Relaxed structures: Fm-3m YB12(111) on Fm-3m Au(111)

1 cell of YB12(111) on 3 of Au(111), with [1-10] along [1-21]; the film is strained by −4.9% and −4.9% in the plane and +0.4% along its normal. The learned potential PET-MAD placed the film on the substrate, for up to three pairs of terminations. DFT then relaxed up to 6 Å on each side of the interface, with the rest of the substrate held and the rest of the film rigid, and the same atoms of each slab alone.

The interface (15 Au, 36 B and 3 Y atoms), relaxed in r2SCAN+rVV10:
54
Lattice="0 5.0357 0 -4.361 -2.5178 0 0 0 38.4" pbc="T T F"
Au -4.359 -0.842 7.516
Au -2.906 1.676 7.516
Au -1.452 4.194 7.516
Au -2.907 -0.004 9.944
Au -1.454 2.514 9.944
Au 0 5.032 9.944
Au -2.907 -1.679 12.315
Au -1.454 0.839 12.315
Au 0 3.357 12.315
Au -2.883 1.688 14.684
Au -0.013 1.671 14.688
Au -1.434 4.189 14.674
Au -2.914 -0.025 16.989
Au -0.049 0.053 17.08
Au -1.54 2.598 17.264
B -3.178 2.045 19.001
B -0.324 3.694 18.985
B -3.217 0.386 19.127
Y -0.777 1.18 19.77
B -2.729 2.854 20.44
B -1.238 3.719 20.429
B -2.731 -0.469 20.461
B -3.714 -0.472 21.917
B -2.236 0.38 21.915
B -2.239 2.007 21.912
B -3.714 2.865 21.901
B -0.764 2.863 21.902
B -0.763 4.569 21.891
B -3.234 -1.334 23.371
B -1.729 -0.475 23.367
B -1.736 2.834 23.372
Y -3.685 1.185 24.095
B -4.142 -1.33 24.805
B -1.273 0.32 24.804
B -1.279 2.047 24.805
B -3.664 -0.479 26.263
B -2.25 0.335 26.263
B -2.255 2.038 26.263
B -3.666 2.855 26.264
B -0.779 2.887 26.264
B -0.776 4.518 26.264
B -0.272 0.327 27.743
B -1.767 1.19 27.692
B -0.266 2.044 27.74
Y -2.231 3.705 28.389
B -2.718 1.189 29.064
B -4.156 0.283 29.217
B -4.162 2.085 29.219
B -2.612 0.294 30.527
B -2.61 2.096 30.518
B -1.1 -0.469 30.603
B -1.093 2.87 30.589
B -4.044 -2.166 30.893
B -4.05 -0.483 30.895

The strained slab of Fm-3m YB12(111) alone (36 B and 3 Y atoms), relaxed in r2SCAN+rVV10:
39
Lattice="0 5.0357 0 -4.361 -2.5178 0 0 0 25.6" pbc="T T F"
B -3.222 0.412 6.918
B -3.22 1.988 6.893
B -0.233 3.725 6.935
Y -0.771 1.191 7.447
B -2.728 -0.481 8.219
B -2.719 2.869 8.206
B -1.247 3.714 8.239
B -2.196 0.382 9.644
B -2.197 2.014 9.645
B -3.683 -0.463 9.689
B -3.684 2.869 9.673
B -0.734 2.869 9.693
B -0.731 4.573 9.678
B -3.223 -1.325 11.142
B -1.726 -0.461 11.128
B -1.734 2.834 11.136
Y -3.681 1.192 11.867
B -4.138 -1.324 12.577
B -1.268 0.326 12.576
B -1.275 2.054 12.576
B -3.659 -0.473 14.035
B -2.246 0.341 14.035
B -2.25 2.044 14.035
B -3.661 2.861 14.036
B -0.775 2.893 14.036
B -0.772 4.524 14.036
B -0.267 0.333 15.515
B -1.763 1.196 15.464
B -0.262 2.05 15.512
Y -2.226 3.711 16.161
B -2.713 1.195 16.836
B -4.152 0.289 16.989
B -4.158 2.092 16.991
B -2.607 0.3 18.299
B -2.605 2.102 18.29
B -1.096 -0.463 18.375
B -1.088 2.876 18.361
B -4.04 -2.16 18.665
B -4.045 -0.477 18.666

The interface (15 Au, 36 B and 3 Y atoms), relaxed in r2SCAN+rVV10:
54
Lattice="0 5.0357 0 -4.361 -2.5178 0 0 0 38.4" pbc="T T F"
Au -4.359 -0.842 7.618
Au -2.906 1.676 7.618
Au -1.452 4.194 7.618
Au -2.907 -0.004 10.046
Au -1.454 2.514 10.046
Au 0 5.032 10.046
Au -2.907 -1.679 12.417
Au -1.454 0.839 12.417
Au 0 3.357 12.417
Au -4.352 -0.924 14.806
Au -2.871 1.666 14.757
Au -1.363 4.122 14.782
Au -2.807 -0.016 16.967
Au -1.376 2.476 17.189
Au -4.23 2.48 17.313
B -2.784 -0.97 19.068
B -2.771 0.688 19.102
B -1.334 1.551 19.339
B -1.333 3.219 19.35
B -4.242 -1.766 19.506
B -4.249 1.493 19.488
B -2.634 1.493 20.681
B -2.638 3.279 20.67
B -4.053 2.382 20.915
Y -0.19 2.381 21.532
B -2.171 -0.987 22.186
B -2.163 0.727 22.18
B -0.671 -0.134 22.256
B -3.133 -0.989 23.674
B -3.137 0.714 23.674
B -0.185 0.715 23.673
B -1.662 1.563 23.675
B -1.659 3.194 23.674
B -0.187 4.049 23.674
B -2.657 -0.135 25.132
B -1.159 0.724 25.133
B -1.164 4.033 25.133
Y -3.114 2.38 25.843
B -3.571 -0.134 26.548
B -0.7 1.515 26.549
B -0.708 3.242 26.549
B -3.096 -0.987 28.002
B -3.092 0.715 28.004
B -0.209 0.676 28.005
B -1.68 1.53 28.005
B -1.684 3.235 28.003
B -0.21 4.081 28.007
B -4.083 -0.984 29.458
B -4.074 0.708 29.461
B -1.183 2.388 29.459
Y -1.661 -0.137 30.189
B -3.572 -1.864 30.767
B -3.568 1.587 30.775
B -2.198 2.383 30.773

The strained slab of Fm-3m YB12(111) alone (36 B and 3 Y atoms), relaxed in r2SCAN+rVV10:
39
Lattice="0 5.0357 0 -4.361 -2.5178 0 0 0 25.6" pbc="T T F"
B -1.785 3.581 6.949
B -0.33 4.348 6.906
B -3.285 -0.777 7.215
B -0.405 0.992 7.209
B -3.343 0.964 7.269
B -1.795 1.902 7.317
B -4.123 2.36 8.569
B -2.527 3.198 8.553
B -2.638 1.49 8.75
Y -0.201 2.365 9.423
B -2.107 -1.055 10.087
B -0.633 -0.165 10.082
B -2.144 0.676 10.133
B -3.112 -1.025 11.566
B -3.116 0.678 11.565
B -0.164 0.679 11.565
B -1.641 1.527 11.566
B -1.638 3.158 11.566
B -0.166 4.013 11.566
B -2.636 -0.171 13.024
B -1.139 0.688 13.025
B -1.143 3.997 13.024
Y -3.093 2.344 13.735
B -3.551 -0.17 14.439
B -0.679 1.479 14.441
B -0.687 3.206 14.441
B -3.076 -1.023 15.894
B -0.189 0.64 15.896
B -3.071 0.678 15.896
B -1.659 1.494 15.896
B -1.663 3.199 15.895
B -0.189 4.045 15.898
B -4.062 -1.02 17.35
B -4.053 0.672 17.353
B -1.163 2.352 17.35
Y -1.64 -0.173 18.08
B -3.551 -1.9 18.659
B -3.547 1.551 18.667
B -2.177 2.347 18.665
